Relaxed structures from a DFT study of these cases:
- dicarbonyl(methylcyclopentadienyl)(nitrosyl)molybdenum adsorbed on bare Ru(0001)
- the reaction Mo(MeCp)(CO)2(NO) → Mo(MeCp)(CO)(NO)* + CO* (Mo(MeCp)(CO)2(NO) = dicarbonyl(methylcyclopentadienyl)(nitrosyl)molybdenum) on bare Ru(0001)
- the reaction Mo(MeCp)(CO)2(NO) → Mo(MeCp)(CO)2* + NO* (Mo(MeCp)(CO)2(NO) = dicarbonyl(methylcyclopentadienyl)(nitrosyl)molybdenum) on bare Ru(0001)

They can include metastable forms and reference structures, such as a clean host or a free molecule. Learned potentials proposed many of the starting structures, and made any amorphous part.

A slab (C8H7MoNO3Ru64), relaxed in r2SCAN+rVV10 with the first 32 atoms held:
84
Lattice="10.788 0 0 -5.394 9.3427 0 0 0 27.5" pbc="T T F"
Ru 0 1.557 6
Ru 2.697 1.557 6
Ru 5.394 1.557 6
Ru 8.091 1.557 6
Ru -1.348 3.893 6
Ru 1.348 3.893 6
Ru 4.045 3.893 6
Ru 6.743 3.893 6
Ru -2.697 6.228 6
Ru 0 6.228 6
Ru 2.697 6.228 6
Ru 5.394 6.228 6
Ru -4.045 8.564 6
Ru -1.348 8.564 6
Ru 1.348 8.564 6
Ru 4.045 8.564 6
Ru 1.348 0.779 8.126
Ru 4.045 0.779 8.126
Ru 6.743 0.779 8.126
Ru 9.44 0.779 8.126
Ru 0 3.114 8.126
Ru 2.697 3.114 8.126
Ru 5.394 3.114 8.126
Ru 8.091 3.114 8.126
Ru -1.348 5.45 8.126
Ru 1.348 5.45 8.126
Ru 4.045 5.45 8.126
Ru 6.743 5.45 8.126
Ru -2.697 7.786 8.126
Ru 0 7.786 8.126
Ru 2.697 7.786 8.126
Ru 5.394 7.786 8.126
Ru -0.012 1.564 10.243
Ru 2.692 1.56 10.235
Ru 5.397 1.565 10.23
Ru 1.343 3.896 10.245
Ru -2.707 6.235 10.248
Ru -0.011 6.222 10.232
Ru 2.688 6.229 10.249
Ru 1.365 8.569 10.228
Ru 8.079 1.551 10.253
Ru -1.348 3.886 10.254
Ru 4.053 3.886 10.257
Ru 6.734 3.897 10.259
Ru 5.4 6.233 10.257
Ru -4.036 8.552 10.251
Ru -1.349 8.567 10.263
Ru 4.051 8.563 10.25
Ru 1.298 0.795 12.3
Ru 9.379 0.786 12.288
Ru 0.001 3.099 12.282
Ru 8.108 3.117 12.285
Ru 2.675 3.154 12.281
Ru -1.355 5.408 12.313
Ru 1.378 5.435 12.281
Ru 4.04 5.453 12.295
Ru 6.709 5.466 12.303
Ru 2.717 7.78 12.295
Ru 5.372 7.754 12.297
Ru 6.755 0.721 12.383
Ru 4.014 0.776 12.38
Ru 5.41 3.165 12.372
Ru 0.028 7.752 12.36
Ru -2.689 7.797 12.492
N 5.423 1.059 13.85
C -0.873 6.954 14.018
C -2.938 9.254 14.031
O 5.428 2.332 14.279
O 1.393 0.456 14.409
O -0.944 5.765 14.404
Mo -1.088 8.847 14.705
H -3.029 6.245 16.201
H -4.106 7.65 16.238
C 3.312 0.175 16.72
C 4.642 0.647 16.716
H 2.421 0.784 16.691
H 4.949 1.68 16.653
H -0.343 6.674 16.676
C -3.248 7.18 16.719
C -0.695 7.693 16.707
C -2.063 8.087 16.705
C 0.115 8.859 16.699
H 1.194 8.886 16.66
H -3.527 6.94 17.749

A slab (C8H7MoNO3Ru64), relaxed in r2SCAN+rVV10 with the first 32 atoms held:
84
Lattice="10.788 0 0 -5.394 9.3427 0 0 0 27.5" pbc="T T F"
Ru 0 1.557 6
Ru 2.697 1.557 6
Ru 5.394 1.557 6
Ru 8.091 1.557 6
Ru -1.348 3.893 6
Ru 1.348 3.893 6
Ru 4.045 3.893 6
Ru 6.743 3.893 6
Ru -2.697 6.228 6
Ru 0 6.228 6
Ru 2.697 6.228 6
Ru 5.394 6.228 6
Ru -4.045 8.564 6
Ru -1.348 8.564 6
Ru 1.348 8.564 6
Ru 4.045 8.564 6
Ru 1.348 0.779 8.126
Ru 4.045 0.779 8.126
Ru 6.743 0.779 8.126
Ru 9.44 0.779 8.126
Ru 0 3.114 8.126
Ru 2.697 3.114 8.126
Ru 5.394 3.114 8.126
Ru 8.091 3.114 8.126
Ru -1.348 5.45 8.126
Ru 1.348 5.45 8.126
Ru 4.045 5.45 8.126
Ru 6.743 5.45 8.126
Ru -2.697 7.786 8.126
Ru 0 7.786 8.126
Ru 2.697 7.786 8.126
Ru 5.394 7.786 8.126
Ru 5.393 1.537 10.23
Ru 2.689 1.55 10.223
Ru 1.341 3.895 10.243
Ru 4.027 3.901 10.234
Ru 6.751 3.905 10.224
Ru 5.398 6.233 10.236
Ru 0.007 1.553 10.262
Ru 8.094 1.568 10.256
Ru -1.354 3.888 10.265
Ru -2.696 6.219 10.264
Ru -0.015 6.236 10.253
Ru 2.708 6.227 10.252
Ru -4.051 8.575 10.263
Ru -1.349 8.571 10.252
Ru 1.348 8.553 10.255
Ru 4.04 8.563 10.257
Ru 6.756 0.729 12.287
Ru 9.435 0.773 12.3
Ru -0.034 3.106 12.292
Ru 5.418 3.083 12.302
Ru 8.104 3.133 12.349
Ru -1.339 5.463 12.295
Ru 1.317 5.471 12.315
Ru 6.736 5.494 12.297
Ru -2.707 7.744 12.29
Ru -0.033 7.829 12.296
Ru 2.707 7.815 12.297
Ru 5.374 7.8 12.298
Ru 1.32 0.752 12.372
Ru 4.098 0.777 12.381
Ru 2.708 3.146 12.382
Ru 4.068 5.454 12.421
N 3.149 1.772 13.849
C 2.862 4.907 13.984
C 6.098 3.507 14.102
O 2.044 1.163 14.295
O 1.832 5.479 14.416
O 7.272 3.509 14.48
Mo 4.112 3.419 14.687
H 5.77 6.158 16.433
H 1.735 3.193 16.465
H 6.953 4.844 16.491
H 3.511 1.181 16.555
C 3.744 2.232 16.64
C 2.802 3.293 16.589
H 3.102 5.503 16.619
C 5.042 2.796 16.736
C 3.532 4.513 16.655
H 5.975 2.252 16.758
C 4.921 4.22 16.757
C 6.021 5.213 16.917
H 6.187 5.413 17.98

A slab (C8H7MoNO3Ru64), relaxed in r2SCAN+rVV10 with the first 32 atoms held:
84
Lattice="10.788 0 0 -5.394 9.3427 0 0 0 27.5" pbc="T T F"
Ru 0 1.557 6
Ru 2.697 1.557 6
Ru 5.394 1.557 6
Ru 8.091 1.557 6
Ru -1.348 3.893 6
Ru 1.348 3.893 6
Ru 4.045 3.893 6
Ru 6.743 3.893 6
Ru -2.697 6.228 6
Ru 0 6.228 6
Ru 2.697 6.228 6
Ru 5.394 6.228 6
Ru -4.045 8.564 6
Ru -1.348 8.564 6
Ru 1.348 8.564 6
Ru 4.045 8.564 6
Ru 1.348 0.779 8.126
Ru 4.045 0.779 8.126
Ru 6.743 0.779 8.126
Ru 9.44 0.779 8.126
Ru 0 3.114 8.126
Ru 2.697 3.114 8.126
Ru 5.394 3.114 8.126
Ru 8.091 3.114 8.126
Ru -1.348 5.45 8.126
Ru 1.348 5.45 8.126
Ru 4.045 5.45 8.126
Ru 6.743 5.45 8.126
Ru -2.697 7.786 8.126
Ru 0 7.786 8.126
Ru 2.697 7.786 8.126
Ru 5.394 7.786 8.126
Ru 2.702 1.548 10.228
Ru 5.387 1.554 10.24
Ru 1.336 3.899 10.241
Ru 4.019 3.903 10.213
Ru 6.746 3.908 10.225
Ru 5.4 6.23 10.215
Ru -0.002 1.559 10.261
Ru 8.092 1.56 10.256
Ru -1.352 3.886 10.272
Ru -2.696 6.224 10.263
Ru -0.016 6.232 10.258
Ru 2.702 6.224 10.26
Ru -4.053 8.568 10.255
Ru -1.346 8.574 10.257
Ru 1.339 8.557 10.26
Ru 4.043 8.564 10.254
Ru 6.747 0.72 12.297
Ru 1.317 0.751 12.318
Ru 9.431 0.763 12.296
Ru -0.026 3.107 12.298
Ru 5.433 3.114 12.318
Ru 8.104 3.109 12.346
Ru 1.331 5.449 12.348
Ru -1.356 5.455 12.3
Ru 6.744 5.484 12.284
Ru -2.705 7.747 12.291
Ru 5.37 7.749 12.287
Ru -0.023 7.792 12.304
Ru 2.701 7.816 12.296
Ru 4.084 0.746 12.42
Ru 2.699 3.122 12.4
Ru 4.033 5.44 12.367
C 2.86 1.452 13.908
N 3.124 4.54 13.918
C 6.114 2.906 14.15
O 2.021 5.148 14.34
O 1.834 0.875 14.38
O 7.28 2.911 14.533
Mo 4.12 2.917 14.713
H -0.652 9.032 16.224
H -2.419 9.121 16.192
H 1.812 2.277 16.556
C 2.852 2.549 16.649
H 2.789 4.77 16.641
C 3.869 0.139 16.699
C 3.947 1.628 16.666
H 6.146 2.007 16.749
C 5.141 2.4 16.732
C 4.789 3.781 16.749
C 3.371 3.863 16.705
H 5.479 4.611 16.769
H -1.56 9.141 17.737

A slab (C8H7MoNO3Ru64), relaxed in r2SCAN+rVV10 with the first 32 atoms held:
84
Lattice="10.788 0 0 -5.394 9.3427 0 0 0 27.5" pbc="T T F"
Ru 0 1.557 6
Ru 2.697 1.557 6
Ru 5.394 1.557 6
Ru 8.091 1.557 6
Ru -1.348 3.893 6
Ru 1.348 3.893 6
Ru 4.045 3.893 6
Ru 6.743 3.893 6
Ru -2.697 6.228 6
Ru 0 6.228 6
Ru 2.697 6.228 6
Ru 5.394 6.228 6
Ru -4.045 8.564 6
Ru -1.348 8.564 6
Ru 1.348 8.564 6
Ru 4.045 8.564 6
Ru 1.348 0.779 8.126
Ru 4.045 0.779 8.126
Ru 6.743 0.779 8.126
Ru 9.44 0.779 8.126
Ru 0 3.114 8.126
Ru 2.697 3.114 8.126
Ru 5.394 3.114 8.126
Ru 8.091 3.114 8.126
Ru -1.348 5.45 8.126
Ru 1.348 5.45 8.126
Ru 4.045 5.45 8.126
Ru 6.743 5.45 8.126
Ru -2.697 7.786 8.126
Ru 0 7.786 8.126
Ru 2.697 7.786 8.126
Ru 5.394 7.786 8.126
Ru -1.345 3.88 10.22
Ru 1.344 3.892 10.222
Ru -2.703 6.239 10.237
Ru 0.013 6.249 10.228
Ru -1.358 8.568 10.231
Ru 1.353 8.574 10.239
Ru -0.01 1.561 10.265
Ru 2.7 1.561 10.263
Ru 5.391 1.559 10.26
Ru 8.081 1.566 10.267
Ru 4.04 3.9 10.254
Ru 6.743 3.888 10.258
Ru 2.68 6.219 10.26
Ru 5.381 6.237 10.255
Ru -4.036 8.555 10.263
Ru 4.055 8.575 10.254
Ru 1.313 0.806 12.294
Ru 4.032 0.822 12.335
Ru 6.739 0.809 12.292
Ru 9.443 0.777 12.296
Ru 0.033 3.093 12.28
Ru 2.69 3.146 12.293
Ru 5.377 3.127 12.298
Ru -1.402 5.41 12.311
Ru 4.054 5.429 12.298
Ru 6.666 5.477 12.289
Ru 2.718 7.81 12.319
Ru 5.418 7.8 12.296
Ru 8.084 3.104 12.365
Ru 1.318 5.453 12.413
Ru -2.741 7.754 12.412
Ru 0.015 7.812 12.382
C 1.311 6.823 13.933
C -1.42 8.38 13.87
N -1.595 4.879 14.124
O 3.929 0.2 14.381
O 2.318 7.409 14.414
O -2.209 3.833 14.464
Mo -0.661 6.524 14.689
H 1.928 4.551 16.349
H 2.65 6.165 16.347
H 0.918 8.334 16.503
C 0.204 7.53 16.609
C -1.208 7.664 16.63
H -1.755 8.59 16.564
C -0.691 5.429 16.744
H -2.819 6.114 16.699
C 0.536 6.14 16.692
C -1.768 6.361 16.704
H -0.791 4.354 16.76
C 1.894 5.538 16.812
H 2.143 5.423 17.871

A slab (C8H7MoNO3Ru64), relaxed in r2SCAN+rVV10 with the first 32 atoms held:
84
Lattice="10.788 0 0 -5.394 9.3427 0 0 0 27.5" pbc="T T F"
Ru 0 1.557 6
Ru 2.697 1.557 6
Ru 5.394 1.557 6
Ru 8.091 1.557 6
Ru -1.348 3.893 6
Ru 1.348 3.893 6
Ru 4.045 3.893 6
Ru 6.743 3.893 6
Ru -2.697 6.228 6
Ru 0 6.228 6
Ru 2.697 6.228 6
Ru 5.394 6.228 6
Ru -4.045 8.564 6
Ru -1.348 8.564 6
Ru 1.348 8.564 6
Ru 4.045 8.564 6
Ru 1.348 0.779 8.126
Ru 4.045 0.779 8.126
Ru 6.743 0.779 8.126
Ru 9.44 0.779 8.126
Ru 0 3.114 8.126
Ru 2.697 3.114 8.126
Ru 5.394 3.114 8.126
Ru 8.091 3.114 8.126
Ru -1.348 5.45 8.126
Ru 1.348 5.45 8.126
Ru 4.045 5.45 8.126
Ru 6.743 5.45 8.126
Ru -2.697 7.786 8.126
Ru 0 7.786 8.126
Ru 2.697 7.786 8.126
Ru 5.394 7.786 8.126
Ru 8.094 1.548 10.223
Ru -0.005 1.569 10.249
Ru 5.394 1.561 10.24
Ru -1.352 3.883 10.229
Ru 4.047 3.9 10.245
Ru 6.74 3.897 10.241
Ru 0.009 6.233 10.233
Ru 2.704 6.237 10.249
Ru -2.712 6.25 10.238
Ru -4.037 8.557 10.215
Ru 1.353 8.569 10.244
Ru 2.681 1.565 10.26
Ru 1.341 3.889 10.254
Ru 5.402 6.233 10.263
Ru -1.356 8.552 10.251
Ru 4.038 8.57 10.259
Ru 4.05 0.759 12.295
Ru 6.729 0.78 12.285
Ru 9.41 0.773 12.299
Ru 2.748 3.104 12.332
Ru 5.385 3.119 12.296
Ru 8.042 3.062 12.343
Ru 1.379 5.49 12.327
Ru 4.067 5.465 12.297
Ru 0.025 7.832 12.287
Ru 2.705 7.808 12.291
Ru 5.365 7.809 12.294
Ru 1.345 0.788 12.366
Ru -1.334 5.438 12.354
Ru 6.692 5.418 12.389
Ru -2.7 7.856 12.394
Ru -0.031 3.142 12.56
C -2.73 6.308 13.661
C 1.261 2.175 13.863
N -0.192 4.655 14.003
O 0.878 5.25 14.406
Mo -1.981 4.075 14.537
O -2.703 6.029 14.908
O 1.521 2.246 15.02
H 7.071 1.606 15.128
H 9.739 1.272 15.287
C 7.766 2.265 15.628
H 5.417 3.765 15.633
C 9.172 2.085 15.717
C 7.423 3.462 16.32
C -1.079 3.157 16.485
C 6.056 4.035 16.476
H 6.09 5.122 16.548
H -0.031 3.315 16.688
C -2.151 3.996 16.858
H 5.589 3.647 17.386
H -2.067 4.938 17.381

A slab (C8H7MoNO3Ru64), relaxed in r2SCAN+rVV10 with the first 32 atoms held:
84
Lattice="10.788 0 0 -5.394 9.3427 0 0 0 27.5" pbc="T T F"
Ru 0 1.557 6
Ru 2.697 1.557 6
Ru 5.394 1.557 6
Ru 8.091 1.557 6
Ru -1.348 3.893 6
Ru 1.348 3.893 6
Ru 4.045 3.893 6
Ru 6.743 3.893 6
Ru -2.697 6.228 6
Ru 0 6.228 6
Ru 2.697 6.228 6
Ru 5.394 6.228 6
Ru -4.045 8.564 6
Ru -1.348 8.564 6
Ru 1.348 8.564 6
Ru 4.045 8.564 6
Ru 1.348 0.779 8.126
Ru 4.045 0.779 8.126
Ru 6.743 0.779 8.126
Ru 9.44 0.779 8.126
Ru 0 3.114 8.126
Ru 2.697 3.114 8.126
Ru 5.394 3.114 8.126
Ru 8.091 3.114 8.126
Ru -1.348 5.45 8.126
Ru 1.348 5.45 8.126
Ru 4.045 5.45 8.126
Ru 6.743 5.45 8.126
Ru -2.697 7.786 8.126
Ru 0 7.786 8.126
Ru 2.697 7.786 8.126
Ru 5.394 7.786 8.126
Ru -0.001 1.561 10.239
Ru 5.392 1.557 10.247
Ru -1.342 3.902 10.214
Ru 6.727 3.889 10.228
Ru 2.698 6.213 10.247
Ru 5.396 6.224 10.248
Ru 4.043 8.554 10.226
Ru 2.695 1.55 10.261
Ru 8.089 1.559 10.256
Ru 1.334 3.882 10.267
Ru 4.04 3.889 10.261
Ru -2.696 6.228 10.255
Ru 0.001 6.234 10.252
Ru -4.049 8.572 10.259
Ru -1.339 8.574 10.258
Ru 1.344 8.58 10.253
Ru 1.383 0.77 12.339
Ru 4.061 0.759 12.302
Ru 2.71 3.13 12.293
Ru 5.367 3.131 12.326
Ru 1.336 5.413 12.292
Ru -1.338 5.477 12.297
Ru 4.035 5.453 12.283
Ru 6.744 5.49 12.281
Ru 2.703 7.728 12.299
Ru -2.691 7.789 12.294
Ru -0.034 7.787 12.3
Ru 5.416 7.755 12.278
Ru 9.421 0.742 12.384
Ru -0.034 3.172 12.406
Ru 8.096 3.187 12.36
Ru 6.767 0.764 12.477
C -0.148 1.73 13.846
N 7.998 0.074 13.957
C 7.078 3.031 14.049
O 0.853 1.179 14.396
O 2.609 8.176 14.353
O 6.006 3.491 14.458
Mo 8.61 1.807 14.688
H -0.097 4.397 16.094
H 0.941 2.966 16.159
H -0.265 0.524 16.628
C -1.115 2.589 16.623
C 8.316 3.024 16.648
C 0.092 3.464 16.626
H 7.983 4.05 16.594
C 8.304 0.731 16.74
C 9.652 1.159 16.678
H 6.392 1.891 16.708
C 7.471 1.879 16.714
H 2.576 9.048 16.731
H 0.364 3.71 17.656

A slab (C8H7MoNO3Ru64), relaxed in r2SCAN+rVV10 with the first 32 atoms held:
84
Lattice="10.788 0 0 -5.394 9.3427 0 0 0 27.5" pbc="T T F"
Ru 0 1.557 6
Ru 2.697 1.557 6
Ru 5.394 1.557 6
Ru 8.091 1.557 6
Ru -1.348 3.893 6
Ru 1.348 3.893 6
Ru 4.045 3.893 6
Ru 6.743 3.893 6
Ru -2.697 6.228 6
Ru 0 6.228 6
Ru 2.697 6.228 6
Ru 5.394 6.228 6
Ru -4.045 8.564 6
Ru -1.348 8.564 6
Ru 1.348 8.564 6
Ru 4.045 8.564 6
Ru 1.348 0.779 8.126
Ru 4.045 0.779 8.126
Ru 6.743 0.779 8.126
Ru 9.44 0.779 8.126
Ru 0 3.114 8.126
Ru 2.697 3.114 8.126
Ru 5.394 3.114 8.126
Ru 8.091 3.114 8.126
Ru -1.348 5.45 8.126
Ru 1.348 5.45 8.126
Ru 4.045 5.45 8.126
Ru 6.743 5.45 8.126
Ru -2.697 7.786 8.126
Ru 0 7.786 8.126
Ru 2.697 7.786 8.126
Ru 5.394 7.786 8.126
Ru 2.692 1.545 10.229
Ru 0.002 1.557 10.245
Ru 8.082 1.563 10.229
Ru -1.346 3.886 10.248
Ru 1.334 3.906 10.245
Ru 4.044 3.894 10.245
Ru 6.758 3.914 10.225
Ru 5.388 6.231 10.237
Ru 1.351 8.565 10.248
Ru 4.041 8.553 10.236
Ru 5.391 1.556 10.266
Ru -2.689 6.233 10.262
Ru -0.011 6.238 10.256
Ru 2.703 6.219 10.268
Ru -4.055 8.567 10.251
Ru -1.346 8.573 10.26
Ru 1.333 0.74 12.326
Ru 6.727 0.768 12.304
Ru -0.027 3.128 12.288
Ru 5.515 3.112 12.319
Ru 8.075 3.138 12.287
Ru -1.36 5.438 12.3
Ru 1.318 5.483 12.332
Ru 6.741 5.472 12.293
Ru -2.705 7.753 12.296
Ru -0.017 7.822 12.299
Ru 2.701 7.795 12.295
Ru 5.374 7.751 12.289
Ru 4.075 0.797 12.417
Ru 9.42 0.784 12.436
Ru 2.651 3.102 12.364
Ru 4.064 5.429 12.4
N 2.998 1.717 13.893
C 2.848 4.783 13.987
C 9.356 0.808 14.302
O 1.94 1.065 14.322
Mo 4.174 3.278 14.421
O 1.879 5.416 14.454
H 6.986 4.054 15.43
H 5.663 6.485 15.401
O 9.313 0.826 15.457
C 6.029 3.747 15.825
H 6.199 1.524 15.861
H 4.007 6.535 16.021
C 5.617 2.411 16.065
C 4.963 4.621 16.195
C 4.999 6.112 16.184
C 4.294 2.447 16.589
C 3.893 3.803 16.674
H 3.687 1.589 16.837
H 2.933 4.168 17.007
H 5.369 6.479 17.146

A slab (C8H7MoNO3Ru64), relaxed in r2SCAN+rVV10 with the first 32 atoms held:
84
Lattice="10.788 0 0 -5.394 9.3427 0 0 0 27.5" pbc="T T F"
Ru 0 1.557 6
Ru 2.697 1.557 6
Ru 5.394 1.557 6
Ru 8.091 1.557 6
Ru -1.348 3.893 6
Ru 1.348 3.893 6
Ru 4.045 3.893 6
Ru 6.743 3.893 6
Ru -2.697 6.228 6
Ru 0 6.228 6
Ru 2.697 6.228 6
Ru 5.394 6.228 6
Ru -4.045 8.564 6
Ru -1.348 8.564 6
Ru 1.348 8.564 6
Ru 4.045 8.564 6
Ru 1.348 0.779 8.126
Ru 4.045 0.779 8.126
Ru 6.743 0.779 8.126
Ru 9.44 0.779 8.126
Ru 0 3.114 8.126
Ru 2.697 3.114 8.126
Ru 5.394 3.114 8.126
Ru 8.091 3.114 8.126
Ru -1.348 5.45 8.126
Ru 1.348 5.45 8.126
Ru 4.045 5.45 8.126
Ru 6.743 5.45 8.126
Ru -2.697 7.786 8.126
Ru 0 7.786 8.126
Ru 2.697 7.786 8.126
Ru 5.394 7.786 8.126
Ru -0.012 1.564 10.243
Ru 2.692 1.56 10.235
Ru 5.397 1.565 10.23
Ru 1.343 3.896 10.245
Ru -2.707 6.234 10.249
Ru -0.011 6.222 10.231
Ru 2.688 6.229 10.249
Ru 1.365 8.569 10.227
Ru 8.079 1.551 10.253
Ru -1.348 3.886 10.255
Ru 4.053 3.886 10.258
Ru 6.733 3.897 10.259
Ru 5.4 6.233 10.257
Ru -4.036 8.552 10.251
Ru -1.35 8.567 10.262
Ru 4.051 8.563 10.25
Ru 1.298 0.795 12.299
Ru 9.379 0.786 12.288
Ru 0.001 3.099 12.282
Ru 8.108 3.118 12.286
Ru 2.675 3.154 12.28
Ru -1.354 5.407 12.314
Ru 1.377 5.435 12.281
Ru 4.04 5.452 12.295
Ru 6.709 5.466 12.304
Ru 2.717 7.78 12.294
Ru 5.372 7.754 12.297
Ru 6.756 0.72 12.383
Ru 4.013 0.776 12.379
Ru 5.41 3.165 12.373
Ru 0.028 7.753 12.358
Ru -2.691 7.797 12.492
N 5.423 1.056 13.849
C -0.861 6.954 14.018
C -2.943 9.248 14.034
O 5.43 2.329 14.28
O 1.389 0.452 14.408
O -0.922 5.766 14.405
Mo -1.089 8.845 14.704
H -2.794 6.082 16.197
H -3.986 7.388 16.281
H 1.191 9.086 16.637
C 3.265 0.071 16.73
H 2.322 0.596 16.713
C 4.546 0.665 16.713
H 4.758 1.722 16.655
H -0.137 6.741 16.663
C -3.08 6.985 16.736
C -0.58 7.725 16.701
C -1.98 7.992 16.714
C 0.119 8.96 16.688
H -3.315 6.706 17.767
